Relaxed structures: P4/nmm ThOS(001) on F-43m GaAs(100)

2 cells of ThOS(001) on 2 of GaAs(100), with [1-10] along [001]; the film is strained by +0.7% and +0.7% in the plane and −0.6% along its normal. The learned potential PET-MAD placed the film on the substrate, for up to three pairs of terminations. DFT then relaxed up to 6 Å on each side of the interface, with the rest of the substrate held and the rest of the film rigid, and the same atoms of each slab alone.

The interface (16 As, 16 Ga, 16 O, 16 S and 16 Th atoms), relaxed in r2SCAN+rVV10:
80
Lattice="3.9949 3.9949 0 -3.9949 3.9949 0 0 0 60.48" pbc="T T F"
Ga -3.994 3.994 6.615
As -0.006 2.286 6.71
As -0.003 5.702 6.71
Ga 1.994 1.995 8.218
Ga 1.993 5.991 8.217
As -2 3.992 9.665
As 1.999 3.991 9.664
Ga 0 0 11.073
Ga 0 3.995 11.073
As 0 1.998 12.485
As 0 5.992 12.485
Ga -1.998 1.998 13.898
Ga 1.998 1.998 13.898
As -1.998 3.995 15.31
As 1.997 3.995 15.31
Ga 0 0 16.722
Ga 0 3.995 16.722
As 0 1.998 18.135
As 0 5.992 18.135
Ga -1.998 1.998 19.547
Ga 1.998 1.998 19.547
As -1.998 3.995 20.96
As 1.997 3.995 20.96
Ga 0 0 22.386
Ga 0 3.996 22.36
As -0.001 2.017 23.781
As -0.001 5.974 23.781
Ga -1.999 1.999 25.211
Ga 1.996 1.999 25.211
As -2.292 3.996 26.652
As 2.286 3.996 26.653
Ga -0.003 3.997 27.117
S -0.003 2.124 28.875
S -0.003 5.872 28.875
Th -1.999 3.999 29.978
Th 1.992 3.999 29.978
O -0.004 0.004 31.263
O -2.001 2.002 31.31
O 1.994 2.002 31.31
O -0.004 3.999 31.348
Th -0.004 2.008 32.645
Th -0.004 5.991 32.645
S -2.001 4 33.716
S 1.994 3.999 33.716
S -0.004 2.002 35.589
S -0.004 5.996 35.589
Th -2.001 3.999 36.669
Th 1.994 3.999 36.669
O -0.004 0.005 38.011
O -2.001 2.001 38.009
O 1.994 2.001 38.009
O -0.004 4 38.011
Th -0.004 2.002 39.351
Th -0.004 5.997 39.351
S -2.001 4 40.431
S 1.994 3.999 40.431
S -0.004 2.002 42.304
S -0.004 5.996 42.304
Th -2.001 3.999 43.384
Th 1.994 3.999 43.384
O -0.004 0.005 44.726
O -2.001 2.001 44.724
O 1.994 2.001 44.724
O -0.004 4 44.726
Th -0.004 2.002 46.066
Th -0.004 5.997 46.066
S -2.001 4 47.146
S 1.994 3.999 47.146
S -0.004 2.002 49.019
S -0.004 5.996 49.019
Th -2.002 4 50.096
Th 1.994 3.999 50.096
O -0.002 0.003 51.426
O -1.999 2.002 51.424
O 1.996 2.002 51.424
O -0.002 3.998 51.426
Th -0.006 1.999 52.741
Th -0.006 5.994 52.741
S -2.007 4.002 53.862
S 1.988 4.002 53.862

The strained slab of P4/nmm ThOS(001) alone (16 O, 16 S and 16 Th atoms), relaxed in r2SCAN+rVV10:
48
Lattice="3.9949 3.9949 0 -3.9949 3.9949 0 0 0 38.4" pbc="T T F"
S -0.007 2.005 6.663
S -0.007 6 6.663
Th -2.004 4.001 7.805
Th 1.991 4.001 7.805
O -0.005 0.007 9.142
O -2.003 2.004 9.142
O 1.992 2.004 9.142
O -0.005 4.002 9.142
Th -0.006 2.005 10.471
Th -0.006 5.999 10.471
S -2.003 4.002 11.547
S 1.992 4.002 11.547
S -0.005 2.004 13.42
S -0.005 5.999 13.42
Th -2.003 4.001 14.5
Th 1.992 4.001 14.5
O -0.005 0.007 15.843
O -2.002 2.003 15.84
O 1.992 2.003 15.84
O -0.005 4.002 15.843
Th -0.005 2.004 17.182
Th -0.005 5.999 17.182
S -2.003 4.002 18.262
S 1.992 4.002 18.262
S -0.005 2.004 20.135
S -0.005 5.999 20.135
Th -2.003 4.001 21.215
Th 1.992 4.001 21.215
O -0.005 0.007 22.558
O -2.002 2.003 22.555
O 1.992 2.003 22.555
O -0.005 4.002 22.558
Th -0.005 2.004 23.898
Th -0.005 5.999 23.898
S -2.003 4.002 24.977
S 1.992 4.002 24.977
S -0.005 2.004 26.85
S -0.005 5.999 26.85
Th -2.003 4.002 27.928
Th 1.992 4.002 27.928
O -0.003 0.005 29.257
O -2 2.004 29.256
O 1.995 2.004 29.256
O -0.003 4 29.257
Th -0.007 2.002 30.573
Th -0.007 5.996 30.573
S -2.008 4.004 31.694
S 1.987 4.004 31.694

The interface (16 As, 16 Ga, 16 O, 16 S and 16 Th atoms), relaxed in r2SCAN+rVV10:
80
Lattice="3.9949 3.9949 0 -3.9949 3.9949 0 0 0 64" pbc="T T F"
As 0.002 5.972 6.891
Ga -1.498 5.989 8.676
Ga 1.494 5.989 8.683
As -1.999 3.994 10.002
As 1.998 3.991 10.004
Ga 0 0.022 11.436
Ga -0.001 3.974 11.435
As 0 1.998 12.85
As 0 5.992 12.85
Ga -1.998 1.998 14.263
Ga 1.998 1.998 14.263
As -1.998 3.995 15.675
As 1.997 3.995 15.675
Ga 0 0 17.088
Ga 0 3.995 17.088
As 0 1.998 18.5
As 0 5.992 18.5
Ga -1.998 1.998 19.912
Ga 1.998 1.998 19.912
As -1.998 3.995 21.325
As 1.997 3.995 21.325
Ga 0 0 22.737
Ga 0 3.995 22.737
As 0.033 5.992 24.144
As -0.023 1.997 24.155
Ga -1.982 5.991 25.501
Ga 1.988 5.99 25.627
As 2.091 3.929 26.992
As -1.904 4.057 26.992
Ga 0.106 0.43 28.361
Ga 0.106 3.56 28.363
As -0.787 1.994 29.903
S 2.006 3.948 32.01
S -1.99 4.027 32.011
Th 0.027 1.989 33.102
Th 0.015 5.984 33.184
O -1.976 1.989 34.471
O -3.97 3.982 34.48
O 0.025 3.991 34.48
O -1.967 5.984 34.489
Th -1.971 3.985 35.812
Th 2.024 3.988 35.812
S 0.031 1.989 36.892
S 0.03 5.984 36.892
S -1.967 3.986 38.765
S 2.028 3.986 38.765
Th 0.03 1.988 39.845
Th 0.03 5.983 39.845
O -1.967 1.989 41.188
O -3.964 3.985 41.185
O 0.031 3.985 41.185
O -1.967 5.984 41.188
Th -1.967 3.986 42.527
Th 2.028 3.986 42.527
S 0.031 1.989 43.607
S 0.03 5.984 43.607
S -1.967 3.986 45.48
S 2.028 3.986 45.48
Th 0.03 1.988 46.56
Th 0.03 5.983 46.56
O -1.967 1.989 47.903
O -3.964 3.985 47.9
O 0.031 3.985 47.9
O -1.967 5.984 47.903
Th -1.967 3.986 49.242
Th 2.028 3.986 49.242
S 0.031 1.989 50.322
S 0.03 5.984 50.322
S -1.967 3.986 52.195
S 2.028 3.986 52.195
Th 0.03 1.989 53.273
Th 0.03 5.984 53.273
O -1.965 1.988 54.602
O -3.962 3.986 54.6
O 0.033 3.986 54.6
O -1.965 5.983 54.602
Th -1.969 3.984 55.917
Th 2.026 3.984 55.917
S 0.025 1.991 57.038
S 0.025 5.986 57.038
